Relaxed point defects in RuAl (Pm-3m)

Each is one defect in a periodic cell, named by the atoms that it adds and removes. Nearby atoms may have rearranged, and its site needn't be the most stable one. Unless it was free, the lattice is the bulk crystal's, which may come from another functional.

One Ru vacancy (Al32Ru31), relaxed in r2SCAN:
63
Lattice="5.9647 -5.9647 -5.9647 5.9647 5.9647 -5.9647 5.9647 5.9647 5.9647" pbc="T T T"
Ru 8.959 0 -8.959
Al 7.46 -1.486 -7.46
Al 7.46 1.486 -7.46
Al 10.434 1.496 -7.451
Ru 5.965 -2.986 -5.965
Ru 5.965 0 -5.965
Ru 8.947 0 -5.965
Ru 5.965 2.986 -5.965
Ru 8.935 2.994 -5.965
Ru 11.929 2.982 -5.965
Al 4.469 -4.469 -4.469
Al 4.469 -1.486 -4.469
Al 7.46 -1.486 -4.469
Al 4.469 1.486 -4.469
Al 7.46 1.486 -4.469
Al 10.434 1.496 -4.478
Al 4.469 4.469 -4.469
Al 7.46 4.469 -4.469
Al 10.443 4.469 -4.469
Al 13.416 4.469 -4.469
Ru 2.982 -2.982 -2.982
Ru 5.965 -2.994 -2.994
Ru 2.971 0 -2.971
Ru 5.965 0 -2.982
Ru 8.959 0 -2.971
Ru 2.982 2.982 -2.982
Ru 5.965 2.994 -2.994
Ru 8.947 2.982 -2.982
Ru 11.929 2.971 -2.971
Ru 5.965 5.965 -2.986
Ru 8.935 5.965 -2.994
Ru 11.929 5.965 -2.982
Al 1.496 -1.496 -1.496
Al 4.478 -1.496 -1.496
Al 7.451 -1.496 -1.496
Al 1.496 1.496 -1.496
Al 4.478 1.496 -1.496
Al 7.451 1.496 -1.496
Al 10.434 1.496 -1.496
Al 4.469 4.469 -1.486
Al 7.46 4.469 -1.486
Al 10.434 4.478 -1.496
Al 7.46 7.46 -1.486
Al 10.434 7.451 -1.496
Ru 2.979 0 0
Ru 5.965 0 0
Ru 8.951 0 0
Ru 2.971 2.971 0
Ru 5.965 2.982 0
Ru 8.959 2.971 0
Ru 5.965 5.965 0
Ru 8.947 5.965 0
Ru 8.959 8.959 0
Al 1.496 1.496 1.496
Al 4.478 1.496 1.496
Al 7.451 1.496 1.496
Al 4.469 4.469 1.486
Al 7.46 4.469 1.486
Al 7.46 7.46 1.486
Ru 2.982 2.982 2.982
Ru 5.965 2.994 2.994
Ru 5.965 5.965 2.986
Al 4.469 4.469 4.469

One Al vacancy (Al31Ru32, net moment 5.4 μB), relaxed in r2SCAN:
63
Lattice="5.9647 -5.9647 -5.9647 5.9647 5.9647 -5.9647 5.9647 5.9647 5.9647" pbc="T T T"
Ru 8.953 -0.008 -8.939
Al 7.456 -1.491 -7.456
Al 7.456 1.491 -7.456
Al 10.438 1.491 -7.456
Ru 8.955 -0.006 -5.972
Ru 8.955 2.989 -5.972
Ru 11.922 2.99 -5.971
Ru 6.042 -3.059 -5.888
Al 4.474 -1.491 -4.473
Al 7.456 -1.413 -4.473
Al 4.473 1.491 -4.473
Al 7.456 1.491 -4.473
Al 10.438 1.491 -4.473
Al 7.456 4.395 -4.473
Al 4.474 4.474 -4.473
Al 10.438 4.474 -4.473
Al 13.42 4.473 -4.473
Ru 6.042 -3.059 -3.059
Ru 6.042 6.042 -3.059
Ru 8.87 6.042 -3.059
Ru 2.989 -2.975 -2.975
Ru 2.99 -0.008 -2.976
Ru 5.957 -0.006 -2.975
Ru 8.955 -0.006 -2.975
Ru 2.99 2.99 -2.976
Ru 5.957 2.989 -2.975
Ru 8.955 2.989 -2.975
Ru 11.922 2.99 -2.976
Ru 11.923 5.957 -2.975
Al 1.491 -1.491 -1.491
Al 4.473 -1.491 -1.491
Al 7.456 -1.491 -1.491
Al 4.473 1.491 -1.491
Al 7.456 1.491 -1.491
Al 10.438 1.491 -1.491
Al 4.473 4.473 -1.491
Al 7.456 4.474 -1.491
Al 10.438 4.473 -1.491
Al 10.438 7.456 -1.491
Al 7.456 7.456 -1.413
Ru 5.958 -0.008 -0.008
Ru 8.953 -0.008 -0.008
Ru 5.958 2.99 -0.008
Ru 8.953 2.99 -0.008
Ru 5.957 5.957 -0.006
Ru 8.955 5.957 -0.006
Ru 11.922 5.958 -0.008
Ru 8.955 8.955 -0.006
Ru 11.922 8.953 -0.008
Ru 0.077 0.077 0.077
Ru 2.905 0.077 0.077
Ru 2.905 2.905 0.077
Al 4.552 1.491 1.491
Al 7.456 1.491 1.491
Al 10.36 1.491 1.491
Al 4.473 4.473 1.491
Al 7.456 4.473 1.491
Al 7.456 7.456 1.491
Ru 2.905 2.905 2.905
Ru 5.958 2.99 2.99
Ru 5.957 5.957 2.989
Al 7.456 7.456 4.395
Al 4.473 4.473 4.473
